Relaxed structures: I41/a ZrGeO4(001) on Pmc21 ScAlN2(010) [wurtzite (10-10)]

2 cells of ZrGeO4(001) on 3 of ScAlN2(010), with [100] along [001]; the film is strained by +2.3% and +1.3% in the plane and −1.3% along its normal. The learned potential PET-MAD placed the film on the substrate, for up to three pairs of terminations. DFT then relaxed up to 6 Å on each side of the interface, with the rest of the substrate held and the rest of the film rigid, and the same atoms of each slab alone.

The interface (24 Al, 14 Ge, 48 N, 56 O, 24 Sc and 14 Zr atoms), relaxed in r2SCAN+rVV10:
180
Lattice="0 4.9339 0 -9.9652 0 0 0 0 53.76" pbc="T T F"
N -6.65 2.862 6.621
N -3.328 2.862 6.621
N -0.006 2.862 6.621
Sc -6.649 4.903 6.596
Sc -3.328 4.903 6.596
Sc -0.006 4.903 6.596
Al -8.311 2.433 7.458
Al -4.989 2.433 7.458
Al -1.668 2.433 7.458
N -8.311 0.511 7.603
N -4.989 0.511 7.603
N -1.667 0.511 7.603
N -8.31 2.97 9.272
N -4.988 2.97 9.272
N -1.666 2.97 9.272
Al -8.309 4.844 9.392
Al -4.988 4.844 9.392
Al -1.666 4.844 9.392
N -6.648 0.309 10.297
N -3.326 0.309 10.297
N -0.005 0.309 10.297
Sc -6.647 2.473 10.344
Sc -3.325 2.473 10.344
Sc -0.004 2.473 10.344
Sc -6.644 0.003 12.414
Sc -3.322 0.003 12.414
Sc 0 0.003 12.414
N -6.644 2.775 12.462
N -3.322 2.775 12.462
N 0 2.775 12.462
Al -8.304 2.375 13.389
Al -4.983 2.375 13.389
Al -1.661 2.375 13.389
N -8.304 0.497 13.508
N -4.983 0.497 13.508
N -1.661 0.497 13.508
N -8.304 2.964 15.16
N -4.983 2.964 15.16
N -1.661 2.964 15.16
Al -8.304 4.842 15.279
Al -4.983 4.842 15.279
Al -1.661 4.842 15.279
N -6.644 0.308 16.206
N -3.322 0.308 16.206
N 0 0.308 16.206
Sc -6.644 2.47 16.254
Sc -3.322 2.47 16.254
Sc 0 2.47 16.254
Sc -6.644 0.003 18.329
Sc -3.322 0.003 18.329
Sc 0 0.003 18.329
N -6.644 2.775 18.377
N -3.322 2.775 18.377
N 0 2.775 18.377
Al -8.304 2.375 19.304
Al -4.983 2.375 19.304
Al -1.661 2.375 19.304
N -8.304 0.497 19.423
N -4.983 0.497 19.423
N -1.661 0.497 19.423
N -8.304 2.964 21.076
N -4.983 2.964 21.076
N -1.661 2.964 21.076
Al -8.304 4.842 21.194
Al -4.983 4.842 21.194
Al -1.661 4.842 21.194
N -6.644 0.308 22.122
N -3.322 0.308 22.122
N 0 0.308 22.122
Sc -6.644 2.47 22.169
Sc -3.322 2.47 22.169
Sc 0 2.47 22.169
Sc -3.303 0.005 24.221
Sc -6.69 4.93 24.247
Sc -9.923 0.016 24.262
N -9.93 2.792 24.282
N -6.681 2.77 24.285
N -3.304 2.78 24.261
Al -4.983 2.352 25.141
N -5.011 0.472 25.245
Al -1.633 2.404 25.186
N -1.62 0.529 25.287
Al -8.319 2.382 25.261
N -8.299 0.503 25.472
N -4.96 2.917 26.881
N -1.614 3.046 26.936
N -8.357 2.962 27.048
Al -4.913 4.802 27.014
Al -1.711 4.928 27.077
Al -8.322 4.853 27.263
N -3.355 0.436 27.827
Sc -3.292 2.474 28.004
Sc -6.604 2.609 28.002
N -6.486 0.006 28.193
N -0.093 0.415 28.194
Sc -0.085 2.59 28.171
O -1.827 1.993 29.737
O -4.229 3.513 29.765
O -6.865 1.922 29.921
O -9.171 3.63 29.88
Zr -5.604 0.125 30.213
Zr -0.556 0.242 30.357
Ge -8.04 2.732 30.947
Ge -3.034 2.691 30.877
O -4.345 1.501 31.281
O -9.412 1.624 31.378
O -7.012 4.137 31.45
O -2.042 4.105 31.413
O -2.257 1.785 32.435
O -4.723 4.383 32.383
O -9.729 4.46 32.412
O -7.299 1.833 32.501
Ge -3.703 0.79 33.028
Ge -8.689 0.821 33.13
Zr -6.152 3.358 33.393
Zr -1.195 3.352 33.385
O -4.534 2.043 34.03
O -9.526 2.082 34.095
O -7.767 4.531 34.132
O -2.781 4.525 34.105
O -6.97 2.174 35.044
O -1.987 2.174 35.044
O -5.305 4.477 35.044
O -0.323 4.477 35.044
Ge -6.139 0.858 35.912
Ge -1.156 0.858 35.912
Zr -8.63 3.325 35.895
Zr -3.647 3.325 35.895
O -7.472 0.02 36.759
O -2.489 0.02 36.759
O -9.787 1.695 36.759
O -4.804 1.695 36.759
O -7.47 2.486 37.644
O -2.487 2.486 37.644
O -9.789 4.163 37.644
O -4.807 4.163 37.644
Zr -8.63 0.858 38.509
Zr -3.647 0.858 38.509
Ge -6.138 3.324 38.493
Ge -1.155 3.324 38.493
O -5.305 2.009 39.361
O -0.322 2.009 39.361
O -6.97 4.64 39.36
O -1.987 4.64 39.36
O -7.797 2.01 40.25
O -2.814 2.01 40.25
O -9.461 4.641 40.25
O -4.478 4.641 40.25
Zr -6.138 0.858 41.101
Zr -1.156 0.858 41.101
Ge -8.63 3.325 41.118
Ge -3.648 3.325 41.118
O -9.963 2.487 41.965
O -4.98 2.487 41.965
O -7.296 4.162 41.965
O -2.313 4.162 41.965
O -4.988 0.015 42.873
O -0.006 0.015 42.873
O -7.287 1.701 42.873
O -2.305 1.701 42.873
Ge -8.629 0.857 43.701
Ge -3.647 0.857 43.701
Zr -6.139 3.323 43.727
Zr -1.157 3.323 43.727
O -9.478 2.195 44.514
O -4.495 2.195 44.514
O -7.783 4.452 44.513
O -2.8 4.452 44.513
O -7.038 2.133 45.548
O -2.056 2.133 45.548
O -5.239 4.514 45.548
O -0.256 4.514 45.548
Zr -8.631 3.322 46.228
Zr -3.648 3.322 46.228
Ge -6.14 0.856 46.462
Ge -1.157 0.856 46.462
O -9.864 1.908 47.166
O -4.881 1.908 47.166
O -7.4 4.739 47.164
O -2.417 4.739 47.164

The strained slab of I41/a ZrGeO4(001) alone (14 Ge, 56 O and 14 Zr atoms), relaxed in r2SCAN+rVV10:
84
Lattice="0 4.9339 0 -9.9652 0 0 0 0 30.72" pbc="T T F"
O -7.57 2.097 6.698
O -2.588 2.097 6.699
O -9.693 4.595 6.699
O -4.71 4.596 6.699
Ge -8.632 3.346 7.405
Ge -3.649 3.346 7.405
Zr -6.141 0.879 7.623
Zr -1.158 0.879 7.623
O -9.912 2.449 8.317
O -4.93 2.449 8.317
O -7.351 4.243 8.317
O -2.369 4.243 8.318
O -5.003 0.035 9.349
O -0.021 0.035 9.349
O -7.279 1.723 9.349
O -2.296 1.723 9.349
Ge -8.632 0.879 10.145
Ge -3.65 0.879 10.146
Zr -6.141 3.346 10.148
Zr -1.159 3.346 10.148
O -9.473 2.21 10.989
O -4.49 2.21 10.989
O -7.792 4.482 10.989
O -2.809 4.482 10.989
O -6.974 2.195 11.902
O -1.991 2.195 11.902
O -5.309 4.497 11.902
O -0.327 4.497 11.902
Ge -6.143 0.878 12.77
Ge -1.16 0.878 12.77
Zr -8.634 3.345 12.753
Zr -3.651 3.345 12.753
O -7.476 0.04 13.617
O -2.493 0.04 13.617
O -9.791 1.715 13.617
O -4.808 1.715 13.617
O -7.473 2.506 14.501
O -2.491 2.506 14.501
O -9.793 4.184 14.502
O -4.811 4.184 14.502
Zr -8.633 0.878 15.367
Zr -3.651 0.878 15.367
Ge -6.142 3.345 15.351
Ge -1.159 3.345 15.351
O -5.309 2.03 16.218
O -0.326 2.03 16.218
O -6.974 4.661 16.218
O -1.991 4.661 16.218
O -7.801 2.03 17.108
O -2.818 2.03 17.108
O -9.465 4.662 17.108
O -4.482 4.662 17.108
Zr -6.142 0.878 17.959
Zr -1.16 0.878 17.959
Ge -8.634 3.345 17.976
Ge -3.651 3.345 17.976
O -4.984 2.507 18.822
O -0.002 2.507 18.822
O -7.3 4.182 18.823
O -2.317 4.182 18.823
O -4.992 0.036 19.731
O -0.01 0.036 19.731
O -7.291 1.721 19.731
O -2.309 1.721 19.731
Ge -8.633 0.878 20.558
Ge -3.651 0.878 20.558
Zr -6.143 3.344 20.585
Zr -1.161 3.344 20.585
O -9.482 2.216 21.371
O -4.499 2.216 21.371
O -7.787 4.473 21.371
O -2.804 4.473 21.371
O -7.042 2.154 22.405
O -2.06 2.154 22.405
O -5.243 4.534 22.406
O -0.26 4.534 22.406
Zr -8.635 3.343 23.086
Zr -3.652 3.343 23.086
Ge -6.144 0.876 23.319
Ge -1.161 0.876 23.319
O -9.868 1.928 24.023
O -4.885 1.928 24.023
O -7.403 4.76 24.021
O -2.421 4.76 24.021
